Relaxed structures from a DFT study of these cases:
- MoCl5 adsorbed on a full inhibitor layer of benzotriazole (bound by benzotriazole + NH2* → C6H4N3* + NH3; 3.4 per nm²) on amorphous Si3N4 with 4.3 NH2 and 4.3 NH per nm²
- the reaction [C6H4N3]* + MoCl5 → Cl* + [C6H4N3]MoCl4 at a full inhibitor layer of benzotriazole (bound by benzotriazole + NH2* → C6H4N3* + NH3; 3.4 per nm²) on amorphous Si3N4 with 4.3 NH2 and 4.3 NH per nm²
- the reaction N-H* + MoCl5 → N-MoCl4* + HCl at a full inhibitor layer of benzotriazole (bound by benzotriazole + NH2* → C6H4N3* + NH3; 3.4 per nm²) on amorphous Si3N4 with 4.3 NH2 and 4.3 NH per nm²
- MoCl5 adsorbed on a full inhibitor layer of benzotriazole (bound by benzotriazole + NH2* → C6H4N3* + NH3; 3.4 per nm²), less one molecule per cell, on amorphous Si3N4 with 4.3 NH2 and 4.3 NH per nm²
- the reaction N-H* + MoCl5 → N-MoCl4* + HCl at a full inhibitor layer of benzotriazole (bound by benzotriazole + NH2* → C6H4N3* + NH3; 3.4 per nm²), less one molecule per cell, on amorphous Si3N4 with 4.3 NH2 and 4.3 NH per nm²
- the reaction [C6H4N3]* + MoCl5 → Cl* + [C6H4N3]MoCl4 at a full inhibitor layer of benzotriazole (bound by benzotriazole + NH2* → C6H4N3* + NH3; 3.4 per nm²), less one molecule per cell, on amorphous Si3N4 with 4.3 NH2 and 4.3 NH per nm²

They can include metastable forms and reference structures, such as a clean host or a free molecule. Learned potentials proposed many of the starting structures, and made any amorphous part.

A slab (C18H34N52Si31), relaxed in r2SCAN+rVV10 with the first 39 atoms held:
135
Lattice="10.7284 0 0 0.5929 10.8538 0 0 0 27.5" pbc="T T F"
H 2.188 4.547 6
H 5.754 2.33 6.18
H 10.494 4.261 6.169
H 3.997 7.335 6.398
H 6.981 8.052 6.417
H 3.483 2.948 6.589
H 6.258 10.457 6.727
H 5.228 4.859 6.786
Si 1.007 4.577 6.898
H 1.956 8.568 7.009
H 10.335 1.802 7.178
N 3.734 6.919 7.282
Si 5.192 1.868 7.478
N 3.711 2.662 7.536
N 8.811 6.255 7.483
H 2.967 10.382 7.474
N 5.474 0.144 7.553
H 8.732 0.884 7.605
H 11.187 8.916 7.608
N 0.959 6.191 7.706
Si 7.428 7.49 7.714
N 8.138 0.096 7.828
Si 4.791 5.75 7.882
Si 2.231 7.385 7.867
N 10.335 8.554 8.019
N 1.193 3.546 8.275
Si 10.277 6.88 8.401
N 3.258 10.443 8.433
Si 10.619 2.415 8.501
N 6.178 6.616 8.522
Si 6.697 0.455 8.707
N 6.376 2.136 8.839
Si 2.889 3.427 8.774
Si 9.291 9.658 8.783
Si 8.696 4.95 8.914
N 7.897 8.588 8.904
N 9.094 3.269 8.985
N 3.942 4.813 9.137
N 2.371 7.853 9.543
Si 2.263 0.797 9.615
N 0.541 1.14 9.566
Si 3.482 9.262 9.636
Si 7.499 3.024 9.846
N 9.805 5.957 9.785
N 7.272 4.738 9.889
N 3.079 2.265 10.001
N 4.977 8.635 10.023
Si 6.635 8.923 10.033
Si 6.419 6.194 10.213
N 7.099 10.533 10.341
N 9.643 10.523 10.316
Si 3.928 5.099 10.824
N 3.425 10.566 10.808
Si 10.526 0.258 10.897
Si 1.955 7.081 11.105
N 7.043 7.587 11.079
N 5.011 6.292 11.243
N 2.296 5.346 11.266
Si 10.033 5.748 11.446
N 7.796 2.447 11.459
Si 8.416 10.356 11.511
Si 3.678 2.448 11.619
N 4.641 3.8 11.605
Si 4.688 7.942 11.636
N 0.965 9.675 11.608
N 10.518 4.114 11.834
N 11.099 7.059 11.751
N 3.028 8.003 12.138
N 4.745 1.264 12.24
N 10.496 1.351 12.277
Si 9.418 2.758 12.309
Si 1.443 4.228 12.29
Si 4.384 10.703 12.257
Si 10.635 8.579 12.44
N 8.951 8.866 12.361
H 5.082 4.045 12.488
N 8.7 6.001 12.479
Si 7.958 7.499 12.474
Si 6.46 1.777 12.583
N 2.219 2.707 12.566
N 5.273 9.27 12.606
N 7.39 0.385 12.906
Si 2.132 9.36 12.856
Si 1.29 1.381 13.181
H 8.583 5.375 13.269
N 2.938 10.832 13.31
H 5.655 9.203 13.546
H 7.885 10.671 13.739
N 6.192 2.845 13.871
N 9.015 3.181 13.915
N 1.458 5.048 13.916
N 0.852 8.813 13.874
N 7.181 7.454 14.128
H 6.898 3.492 14.19
H 5.31 2.879 14.357
H 9.693 3.8 14.359
N 2.581 5.564 14.391
H 8.803 2.408 14.534
N 0.371 5.196 14.672
N 7.036 6.281 14.744
H 0.921 8.193 14.666
N 0.906 1.78 14.895
N 6.95 8.536 14.88
N 10.612 1.247 15.563
N 1.749 2.538 15.6
C 2.207 6.113 15.565
C 0.817 5.875 15.746
C 6.68 6.611 15.997
C 6.619 8.029 16.083
H 3.99 7.075 16.352
C 2.938 6.867 16.498
C 10.783 1.71 16.814
C 1.221 2.524 16.837
C 10.858 6.358 16.872
H 6.453 4.716 17.038
H 9.799 6.17 17.008
C 6.408 5.796 17.11
C 6.268 8.669 17.284
H 6.206 9.748 17.35
C 2.248 7.344 17.588
C 0.864 7.09 17.775
H 9.124 0.894 17.959
C 10.01 1.517 17.974
C 1.633 3.178 18.011
H 2.503 3.823 18.016
C 6.081 6.44 18.278
H 2.771 7.946 18.322
C 6.011 7.856 18.363
H 11.105 7.498 18.652
C 10.437 2.153 19.115
C 0.865 2.977 19.132
H 5.858 5.857 19.164
H 5.749 8.305 19.314
H 9.876 2.032 20.034
H 1.14 3.467 20.059

A slab (C18Cl4H33MoN52Si31, net moment 1 μB), relaxed in r2SCAN+rVV10 with the first 39 atoms held:
139
Lattice="10.7284 0 0 0.5929 10.8538 0 0 0 27.5" pbc="T T F"
H 2.188 4.547 6
H 5.754 2.33 6.18
H 10.494 4.261 6.169
H 3.997 7.335 6.398
H 6.981 8.052 6.417
H 3.483 2.948 6.589
H 6.258 10.457 6.727
H 5.228 4.859 6.786
Si 1.007 4.577 6.898
H 1.956 8.568 7.009
H 10.335 1.802 7.178
N 3.734 6.919 7.282
Si 5.192 1.868 7.478
N 3.711 2.662 7.536
N 8.811 6.255 7.483
H 2.967 10.382 7.474
N 5.474 0.144 7.553
H 8.732 0.884 7.605
H 11.187 8.916 7.608
N 0.959 6.191 7.706
Si 7.428 7.49 7.714
N 8.138 0.096 7.828
Si 4.791 5.75 7.882
Si 2.231 7.385 7.867
N 10.335 8.554 8.019
N 1.193 3.546 8.275
Si 10.277 6.88 8.401
N 3.258 10.443 8.433
Si 10.619 2.415 8.501
N 6.178 6.616 8.522
Si 6.697 0.455 8.707
N 6.376 2.136 8.839
Si 2.889 3.427 8.774
Si 9.291 9.658 8.783
Si 8.696 4.95 8.914
N 7.897 8.588 8.904
N 9.094 3.269 8.985
N 3.942 4.813 9.137
N 2.371 7.853 9.543
Si 2.282 0.807 9.613
N 0.561 1.149 9.55
Si 3.482 9.264 9.64
Si 7.494 3.027 9.843
N 9.791 5.963 9.789
N 7.269 4.737 9.888
N 3.081 2.287 10.021
N 4.98 8.644 10.036
Si 6.636 8.919 10.034
Si 6.412 6.192 10.213
N 7.102 10.534 10.336
N 9.648 10.57 10.288
Si 3.924 5.095 10.827
N 3.451 10.578 10.798
Si 10.548 0.256 10.868
Si 1.959 7.079 11.107
N 7.032 7.579 11.078
N 4.998 6.295 11.223
N 2.298 5.342 11.281
N 7.772 2.452 11.469
Si 10.016 5.758 11.451
N 0.991 9.654 11.524
Si 8.435 10.364 11.485
Si 3.662 2.468 11.649
Si 4.689 7.939 11.644
N 4.641 3.819 11.676
N 11.101 7.055 11.743
N 10.501 4.118 11.832
N 3.027 8.006 12.137
N 4.753 1.274 12.21
N 10.513 1.34 12.25
Si 9.437 2.74 12.3
Si 1.425 4.252 12.322
N 8.973 8.874 12.26
Si 4.392 10.706 12.257
Si 10.638 8.596 12.384
N 8.675 6.017 12.499
Si 7.959 7.539 12.464
Si 6.453 1.725 12.553
N 2.212 2.734 12.615
H 4.924 4.141 12.598
N 5.278 9.267 12.627
Si 2.124 9.376 12.821
N 7.396 0.359 12.899
Si 1.288 1.38 13.195
N 2.934 10.838 13.276
H 8.797 5.554 13.394
H 5.402 9.137 13.625
H 7.935 10.639 13.736
N 0.816 8.892 13.812
N 9.077 3.081 13.93
N 1.328 5.143 13.906
N 6.346 2.758 13.991
H 7.103 3.464 13.956
N 7.241 7.713 14.101
H 9.678 3.778 14.372
N 2.371 5.774 14.422
H 8.917 2.3 14.555
N 10.903 5.281 14.561
N 6.309 6.884 14.573
H 0.78 8.507 14.739
N 0.886 1.681 14.919
N 7.818 8.531 14.99
Cl 4.758 0.441 15.348
C 1.864 6.394 15.51
N 0.273 0.738 15.637
N 1.283 2.768 15.576
C 0.484 6.066 15.605
Mo 5.986 2.364 15.807
C 6.27 7.179 15.889
C 7.216 8.205 16.149
H 3.458 7.658 16.28
Cl 7.353 4.136 16.45
C 2.435 7.33 16.391
Cl 7.643 0.998 16.552
C 10.393 6.592 16.618
Cl 4.183 3.353 16.715
H 4.816 5.809 16.733
H 9.346 6.325 16.692
C 0.886 2.532 16.839
C 0.27 1.253 16.881
C 5.524 6.601 16.93
C 1.618 7.853 17.367
C 10.984 7.475 17.49
C 7.435 8.679 17.456
H 8.17 9.445 17.654
C 1.003 3.326 17.995
H 1.451 4.312 17.956
H 2.018 8.594 18.048
C 10.511 0.722 18.088
H 10.645 10.595 18.119
C 5.745 7.081 18.198
H 10.389 7.911 18.285
C 6.687 8.109 18.457
H 5.196 6.653 19.029
C 10.645 1.504 19.208
C 0.512 2.793 19.161
H 6.823 8.441 19.479
H 0.576 3.367 20.078
H 10.283 1.139 20.162

A slab (C18H34N52Si31), relaxed in r2SCAN+rVV10 with the first 39 atoms held:
135
Lattice="10.7284 0 0 0.5929 10.8538 0 0 0 27.5" pbc="T T F"
H 2.188 4.547 6
H 5.754 2.33 6.18
H 10.494 4.261 6.169
H 3.997 7.335 6.398
H 6.981 8.052 6.417
H 3.483 2.948 6.589
H 6.258 10.457 6.727
H 5.228 4.859 6.786
Si 1.007 4.577 6.898
H 1.956 8.568 7.009
H 10.335 1.802 7.178
N 3.734 6.919 7.282
Si 5.192 1.868 7.478
N 3.711 2.662 7.536
N 8.811 6.255 7.483
H 2.967 10.382 7.474
N 5.474 0.144 7.553
H 8.732 0.884 7.605
H 11.187 8.916 7.608
N 0.959 6.191 7.706
Si 7.428 7.49 7.714
N 8.138 0.096 7.828
Si 4.791 5.75 7.882
Si 2.231 7.385 7.867
N 10.335 8.554 8.019
N 1.193 3.546 8.275
Si 10.277 6.88 8.401
N 3.258 10.443 8.433
Si 10.619 2.415 8.501
N 6.178 6.616 8.522
Si 6.697 0.455 8.707
N 6.376 2.136 8.839
Si 2.889 3.427 8.774
Si 9.291 9.658 8.783
Si 8.696 4.95 8.914
N 7.897 8.588 8.904
N 9.094 3.269 8.985
N 3.942 4.813 9.137
N 2.371 7.853 9.543
Si 2.263 0.797 9.615
N 0.541 1.141 9.567
Si 3.482 9.263 9.636
Si 7.499 3.024 9.846
N 9.805 5.956 9.785
N 7.272 4.737 9.888
N 3.08 2.264 9.998
N 4.978 8.637 10.024
Si 6.635 8.923 10.034
Si 6.419 6.193 10.212
N 7.099 10.533 10.341
N 9.643 10.524 10.316
Si 3.928 5.098 10.824
N 3.425 10.566 10.807
Si 10.527 0.259 10.899
Si 1.955 7.08 11.106
N 7.041 7.588 11.08
N 5.01 6.291 11.24
N 2.296 5.345 11.266
Si 10.032 5.748 11.448
N 7.796 2.445 11.458
Si 8.417 10.357 11.512
Si 3.678 2.446 11.617
N 4.641 3.799 11.602
Si 4.691 7.941 11.635
N 0.965 9.674 11.609
N 10.517 4.114 11.835
N 11.099 7.059 11.752
N 3.029 8.001 12.139
N 4.745 1.262 12.239
N 10.496 1.351 12.282
Si 9.418 2.758 12.311
Si 1.444 4.226 12.289
Si 4.384 10.703 12.257
Si 10.634 8.579 12.44
N 8.951 8.867 12.361
H 5.085 4.038 12.486
N 8.699 6.002 12.48
Si 7.957 7.501 12.476
Si 6.46 1.776 12.581
N 2.219 2.704 12.561
N 5.276 9.27 12.606
N 7.389 0.385 12.908
Si 2.132 9.358 12.856
Si 1.292 1.38 13.182
H 8.578 5.371 13.265
N 2.94 10.829 13.311
H 5.623 9.194 13.559
H 7.874 10.665 13.736
N 6.183 2.854 13.86
N 9.008 3.187 13.913
N 1.462 5.041 13.918
N 0.852 8.813 13.876
N 7.186 7.46 14.134
H 6.889 3.494 14.191
H 5.316 2.85 14.375
H 9.692 3.796 14.363
N 2.587 5.553 14.395
H 8.777 2.42 14.532
N 0.376 5.188 14.676
N 7.03 6.286 14.746
H 0.92 8.193 14.668
N 0.923 1.788 14.898
N 6.963 8.543 14.887
N 10.616 1.296 15.577
N 1.796 2.524 15.591
C 2.214 6.099 15.571
C 0.823 5.865 15.75
C 6.681 6.618 16.001
C 6.63 8.036 16.09
H 4.003 7.04 16.37
C 2.949 6.841 16.51
C 10.81 1.766 16.823
C 1.277 2.538 16.83
C 10.865 6.348 16.876
H 6.449 4.724 17.041
H 9.805 6.165 17.011
C 6.407 5.804 17.114
C 6.283 8.676 17.292
H 6.234 9.755 17.36
C 2.261 7.316 17.602
C 0.875 7.07 17.785
H 9.126 1.028 17.982
C 10.035 1.618 17.987
C 1.717 3.191 17.995
H 2.61 3.804 17.988
C 6.083 6.447 18.283
H 2.786 7.907 18.343
C 6.017 7.863 18.368
H 11.117 7.475 18.664
C 10.485 2.258 19.116
C 0.944 3.037 19.119
H 5.863 5.866 19.17
H 5.746 8.311 19.317
H 9.919 2.176 20.037
H 1.236 3.53 20.039

A slab (C18Cl5H34MoN52Si31, net moment 1 μB), relaxed in r2SCAN+rVV10 with the first 39 atoms held:
141
Lattice="10.7284 0 0 0.5929 10.8538 0 0 0 27.5" pbc="T T F"
H 2.188 4.547 6
H 5.754 2.33 6.18
H 10.494 4.261 6.169
H 3.997 7.335 6.398
H 6.981 8.052 6.417
H 3.483 2.948 6.589
H 6.258 10.457 6.727
H 5.228 4.859 6.786
Si 1.007 4.577 6.898
H 1.956 8.568 7.009
H 10.335 1.802 7.178
N 3.734 6.919 7.282
Si 5.192 1.868 7.478
N 3.711 2.662 7.536
N 8.811 6.255 7.483
H 2.967 10.382 7.474
N 5.474 0.144 7.553
H 8.732 0.884 7.605
H 11.187 8.916 7.608
N 0.959 6.191 7.706
Si 7.428 7.49 7.714
N 8.138 0.096 7.828
Si 4.791 5.75 7.882
Si 2.231 7.385 7.867
N 10.335 8.554 8.019
N 1.193 3.546 8.275
Si 10.277 6.88 8.401
N 3.258 10.443 8.433
Si 10.619 2.415 8.501
N 6.178 6.616 8.522
Si 6.697 0.455 8.707
N 6.376 2.136 8.839
Si 2.889 3.427 8.774
Si 9.291 9.658 8.783
Si 8.696 4.95 8.914
N 7.897 8.588 8.904
N 9.094 3.269 8.985
N 3.942 4.813 9.137
N 2.371 7.853 9.543
Si 2.267 0.798 9.612
N 0.545 1.14 9.563
Si 3.482 9.263 9.636
Si 7.5 3.023 9.845
N 9.805 5.956 9.785
N 7.27 4.736 9.886
N 3.084 2.265 9.996
N 4.978 8.646 10.041
Si 6.637 8.921 10.033
Si 6.419 6.193 10.214
N 7.1 10.532 10.341
N 9.644 10.532 10.314
Si 3.927 5.101 10.825
N 3.434 10.567 10.801
Si 10.535 0.252 10.894
Si 1.952 7.086 11.114
N 7.041 7.587 11.073
N 5.007 6.295 11.238
N 2.302 5.353 11.297
Si 10.024 5.753 11.449
N 7.802 2.441 11.458
Si 8.418 10.363 11.51
Si 3.69 2.45 11.608
N 4.653 3.802 11.595
Si 4.688 7.942 11.645
N 0.97 9.666 11.6
N 10.513 4.117 11.84
N 11.094 7.061 11.753
N 4.753 1.262 12.226
N 3.026 7.996 12.155
Si 4.394 10.7 12.249
N 10.512 1.355 12.274
Si 9.422 2.756 12.309
Si 1.438 4.235 12.314
Si 10.626 8.583 12.437
N 8.945 8.873 12.351
H 5.095 4.05 12.476
N 8.674 6.004 12.463
Si 7.944 7.512 12.475
Si 6.463 1.778 12.579
N 2.233 2.718 12.556
N 5.279 9.262 12.64
N 7.396 0.389 12.915
Si 2.127 9.357 12.866
Si 1.316 1.381 13.155
H 8.642 5.422 13.292
N 2.939 10.837 13.278
H 5.385 9.141 13.645
H 7.82 10.633 13.709
N 6.189 2.852 13.864
N 9.01 3.143 13.918
N 0.833 8.837 13.871
N 1.367 4.951 13.991
H 6.857 3.556 14.14
N 7.158 7.477 14.112
H 5.299 2.892 14.337
H 9.653 3.77 14.394
H 8.677 2.412 14.532
N 10.926 5.294 14.545
N 6.758 6.295 14.59
H 0.876 8.283 14.713
N 2.441 5.115 14.755
N 7.21 8.48 14.998
Cl 0.954 1.834 15.183
Cl 4.267 0.845 15.839
C 0.531 5.718 15.775
C 1.941 5.603 15.911
C 6.536 6.534 15.893
H 7.378 0.004 16.147
Cl 3.415 9.06 16.053
C 6.819 7.904 16.153
C 7.985 0.697 16.717
H 5.887 4.625 16.704
H 9.377 6.314 16.694
N 10.67 10.161 16.722
H 6.509 2.224 16.826
C 10.45 6.211 16.814
C 6.136 5.659 16.917
C 9.301 0.392 17.066
C 7.52 1.943 17.098
C 2.573 5.97 17.11
Mo 2.455 0.278 17.169
H 3.645 5.899 17.221
N 1.095 10.424 17.23
C 6.698 8.429 17.452
H 6.878 9.475 17.662
C 10.105 1.334 17.776
C 8.323 2.867 17.806
N 0.59 0.753 17.871
Cl 2.92 2.437 18.049
C 0.365 6.568 17.974
H 7.906 3.836 18.053
C 1.772 6.445 18.119
C 9.628 2.59 18.156
C 6.053 6.185 18.183
C 6.328 7.554 18.444
H 10.263 3.309 18.656
H 10.518 6.967 18.801
H 5.745 5.55 19.006
Cl 3.907 10.198 19.024
H 2.226 6.754 19.053
H 6.224 7.917 19.459

A slab (C12ClH30N49Si31), relaxed in r2SCAN+rVV10 with the first 39 atoms held:
123
Lattice="10.7284 0 0 0.5929 10.8538 0 0 0 27.5" pbc="T T F"
H 2.188 4.547 6
H 5.754 2.33 6.18
H 10.494 4.261 6.169
H 3.997 7.335 6.398
H 6.981 8.052 6.417
H 3.483 2.948 6.589
H 6.258 10.457 6.727
H 5.228 4.859 6.786
Si 1.007 4.577 6.898
H 1.956 8.568 7.009
H 10.335 1.802 7.178
N 3.734 6.919 7.282
Si 5.192 1.868 7.478
N 3.711 2.662 7.536
N 8.811 6.255 7.483
H 2.967 10.382 7.474
N 5.474 0.144 7.553
H 8.732 0.884 7.605
H 11.187 8.916 7.608
N 0.959 6.191 7.706
Si 7.428 7.49 7.714
N 8.138 0.096 7.828
Si 4.791 5.75 7.882
Si 2.231 7.385 7.867
N 10.335 8.554 8.019
N 1.193 3.546 8.275
Si 10.277 6.88 8.401
N 3.258 10.443 8.433
Si 10.619 2.415 8.501
N 6.178 6.616 8.522
Si 6.697 0.455 8.707
N 6.376 2.136 8.839
Si 2.889 3.427 8.774
Si 9.291 9.658 8.783
Si 8.696 4.95 8.914
N 7.897 8.588 8.904
N 9.094 3.269 8.985
N 3.942 4.813 9.137
N 2.371 7.853 9.543
Si 2.262 0.797 9.614
N 0.541 1.142 9.565
Si 3.482 9.262 9.635
Si 7.499 3.023 9.845
N 9.807 5.956 9.786
N 7.272 4.737 9.889
N 3.078 2.265 10.001
N 4.977 8.634 10.025
Si 6.635 8.921 10.033
Si 6.418 6.193 10.213
N 7.098 10.532 10.339
N 9.643 10.531 10.316
Si 3.926 5.098 10.824
N 3.427 10.565 10.805
Si 10.528 0.267 10.901
Si 1.955 7.081 11.106
N 7.043 7.585 11.077
N 5.009 6.291 11.243
N 2.294 5.344 11.269
Si 10.034 5.75 11.449
N 7.794 2.444 11.459
Si 8.416 10.36 11.509
Si 3.675 2.445 11.618
N 4.64 3.798 11.603
Si 4.686 7.941 11.636
N 0.967 9.678 11.6
N 10.518 4.115 11.841
N 11.1 7.062 11.755
N 3.025 8.002 12.142
N 4.745 1.262 12.238
N 10.5 1.359 12.28
Si 9.418 2.759 12.31
Si 1.444 4.221 12.294
Si 4.383 10.702 12.253
Si 10.633 8.586 12.434
N 8.949 8.87 12.356
H 5.075 4.05 12.485
N 8.701 6.003 12.48
Si 7.958 7.501 12.471
Si 6.458 1.777 12.576
N 2.224 2.705 12.572
N 5.276 9.269 12.605
N 7.387 0.386 12.908
Si 2.131 9.367 12.852
Si 1.291 1.383 13.222
H 8.586 5.369 13.263
N 2.945 10.83 13.306
H 5.617 9.194 13.559
H 7.844 10.653 13.724
N 6.192 2.839 13.874
N 8.99 3.207 13.904
N 1.468 5.033 13.926
N 0.843 8.837 13.872
H 6.855 3.55 14.145
N 7.175 7.46 14.12
H 5.296 2.891 14.331
H 9.699 3.764 14.378
N 2.6 5.555 14.38
H 8.663 2.472 14.517
N 0.38 5.242 14.667
N 6.962 6.283 14.708
H 0.909 8.221 14.668
N 6.992 8.537 14.892
Cl 0.842 1.796 15.191
C 2.231 6.176 15.518
C 0.836 5.97 15.705
C 6.612 6.605 15.965
C 6.62 8.022 16.08
H 4.019 7.177 16.234
C 2.967 6.987 16.396
C 10.881 6.541 16.792
H 9.817 6.388 16.934
H 6.265 4.705 16.962
C 6.279 5.783 17.056
C 6.281 8.653 17.289
C 2.282 7.55 17.445
H 6.279 9.732 17.378
C 0.896 7.322 17.646
H 2.809 8.199 18.134
C 5.962 6.417 18.231
C 5.964 7.833 18.345
H 11.139 7.799 18.487
H 5.691 5.829 19.099
H 5.703 8.273 19.299
